Relaxed point defects in Hf4GaGe (I422)

Each is one defect in a periodic cell, named by the atoms that it adds and removes. Nearby atoms may have rearranged, and its site needn't be the most stable one. Unless it was free, the lattice is the bulk crystal's, which may come from another functional.

One interstitial He atom (Ga3Ge3HeHf12), relaxed in r2SCAN with the lattice free:
19
Lattice="0.0424 -6.6556 -0.0033 6.6981 -6.6981 0.0004 -16.7402 16.7488 7.9489" pbc="T T T"
Hf -2.252 -1.052 1.235
Hf -0.965 -4.404 1.253
Hf 1.093 -2.343 1.263
Hf 2.386 -5.69 1.365
Ge 0.04 -0.038 2.579
Ga -3.313 3.313 2.579
Hf -7.664 4.355 3.783
Hf -4.313 -1.051 3.893
Hf -2.251 1.009 3.903
Hf -5.6 2.293 3.919
Ge -9.915 3.363 5.217
Ga -6.663 6.604 5.22
Hf -7.66 2.163 6.549
He -7.471 4.167 6.526
Hf -9.038 5.736 6.555
Hf -11.048 7.746 6.551
Hf -12.163 11.057 6.561
Ga -9.905 3.361 7.884
Ge -13.362 13.311 7.887

One interstitial F atom (FGa12Ge12Hf48), relaxed in r2SCAN with the lattice free:
73
Lattice="-6.6392 6.6415 0 6.6392 6.6415 0 6.6392 0 -15.8681" pbc="T T T"
Ge 3.317 3.349 -15.854
Ga 0.026 6.635 -15.855
Ga 6.618 6.644 -15.855
Ge 3.327 9.93 -15.854
Hf 10.993 5.61 -14.581
Hf 8.929 7.669 -14.581
Hf 5.625 2.3 -14.519
Hf 7.658 4.337 -14.519
Hf 4.342 5.62 -14.539
Hf 2.302 7.659 -14.539
Hf 5.615 8.932 -14.548
Hf 7.668 10.989 -14.548
Ga 3.318 3.318 -13.216
Ge 0.003 6.637 -13.217
Ge 6.641 6.642 -13.217
Ga 3.325 9.961 -13.216
Hf 4.347 1.023 -11.886
Hf 5.614 4.346 -11.894
Hf 2.294 5.615 -11.889
Hf 8.936 5.615 -11.886
Hf 4.35 7.665 -11.889
Hf 1.03 8.933 -11.894
Hf 7.666 8.935 -11.898
Hf 5.617 10.985 -11.898
Ge 3.317 3.319 -10.584
Ga 0.002 6.637 -10.584
Ga 6.641 6.642 -10.584
Ge 3.327 9.96 -10.584
Hf 5.614 2.291 -9.274
Hf 1.026 4.344 -9.27
Hf 7.669 4.346 -9.274
Hf 4.347 5.615 -9.282
Hf 2.297 7.664 -9.282
Hf 8.933 7.665 -9.279
Hf 5.617 8.935 -9.27
Hf 4.35 12.256 -9.279
Ga 3.318 3.319 -7.952
Ge 0.002 6.637 -7.95
Ge 6.642 6.642 -7.95
Ga 3.325 9.96 -7.952
Hf 1.029 2.291 -6.62
Hf -1.024 4.347 -6.62
Hf 5.625 4.337 -6.649
Hf 2.29 5.61 -6.587
Hf -2.297 7.659 -6.629
Hf 4.354 7.669 -6.587
Hf 1.019 8.942 -6.649
Hf 2.302 12.261 -6.629
Ge 3.317 3.288 -5.314
Ga -0.021 6.635 -5.313
Ga 6.665 6.644 -5.313
Ge 3.327 9.991 -5.314
Hf 4.42 5.53 -4.124
Hf 2.224 7.749 -4.124
Hf 2.296 1.023 -3.968
Hf 1.008 4.325 -4.004
Hf -2.291 5.615 -3.968
Hf -1.026 8.933 -3.989
Hf 5.636 8.955 -4.004
Hf 1.031 10.988 -3.989
Ga 3.322 3.343 -2.65
Ge 0.025 6.64 -2.65
F 3.322 6.64 -2.65
Ge 6.619 6.64 -2.65
Ga 3.322 9.936 -2.65
Hf 1.031 2.291 -1.31
Hf -1.026 4.347 -1.31
Hf -4.344 5.615 -1.331
Hf -2.291 7.665 -1.331
Hf 1.008 8.955 -1.296
Hf -1.003 10.966 -1.296
Hf 2.224 5.53 -1.175
Hf 4.42 7.749 -1.175

One interstitial C atom (CGa12Ge12Hf48), relaxed in r2SCAN with the lattice free:
73
Lattice="-6.6485 6.6433 0 6.6485 6.6433 0 0 -6.6433 -15.8565" pbc="T T T"
Ga -0.012 0.012 -15.843
Ge -3.312 3.313 -15.846
Ge 3.316 3.327 -15.846
Ga 0.016 6.628 -15.843
Hf -1.015 -4.341 -14.507
Hf 1.019 -2.306 -14.507
Hf -2.296 -1.027 -14.54
Hf 4.362 -1.031 -14.509
Hf -4.348 1.024 -14.54
Hf 2.291 1.027 -14.509
Hf -1.024 2.298 -14.544
Hf 1.029 4.341 -14.544
Ge -0.006 -0.002 -13.209
Ga -3.323 3.315 -13.208
Ga 3.328 3.325 -13.208
Ge 0.01 6.641 -13.209
Hf -1.026 -2.297 -11.889
Hf 2.299 -1.027 -11.894
Hf -2.295 1.024 -11.892
Hf 4.354 1.023 -11.894
Hf -5.618 2.293 -11.889
Hf 1.032 2.293 -11.894
Hf -1.027 4.346 -11.894
Hf 2.299 5.616 -11.892
Ga 0.002 -0.001 -10.576
Ge -3.319 3.32 -10.576
Ge 3.324 3.32 -10.576
Ga 0.002 6.64 -10.576
Hf 1.03 -2.297 -9.263
Hf -2.295 -1.027 -9.258
Hf -4.349 1.023 -9.258
Hf 2.299 1.024 -9.26
Hf -1.027 2.293 -9.259
Hf 5.623 2.293 -9.263
Hf 1.032 4.346 -9.259
Hf -2.295 5.616 -9.26
Ge 0.01 -0.002 -7.944
Ga -3.323 3.325 -7.944
Ga 3.328 3.315 -7.944
Ge -0.006 6.641 -7.944
Hf -2.287 1.027 -6.643
Hf 1.029 2.298 -6.609
Hf -1.024 4.341 -6.609
Hf 5.634 4.338 -6.645
Hf -4.348 5.616 -6.612
Hf 2.291 5.612 -6.643
Hf -2.296 7.667 -6.612
Hf 1.019 8.945 -6.645
Ga 0.016 0.012 -5.31
Ge -3.312 3.327 -5.307
Ge 3.316 3.313 -5.307
Ga -0.012 6.628 -5.31
Hf 4.433 5.549 -4.068
Hf 2.221 7.734 -4.068
Hf 2.308 1.018 -3.974
Hf -1.025 2.288 -3.99
Hf -5.613 4.346 -3.963
Hf 1.03 4.352 -3.99
Hf -2.304 5.621 -3.974
Hf -1.031 8.937 -3.963
Ge 0.031 -0.002 -2.648
Ga -3.322 3.336 -2.648
Ga 3.327 3.304 -2.648
Ge -0.026 6.641 -2.648
C 3.327 6.641 -2.648
Hf 1.035 2.294 -1.333
Hf -1.031 4.346 -1.333
Hf -4.34 5.621 -1.322
Hf -2.304 7.662 -1.322
Hf 1.03 8.931 -1.306
Hf -1.025 10.995 -1.306
Hf 2.221 5.549 -1.228
Hf 4.433 7.734 -1.228
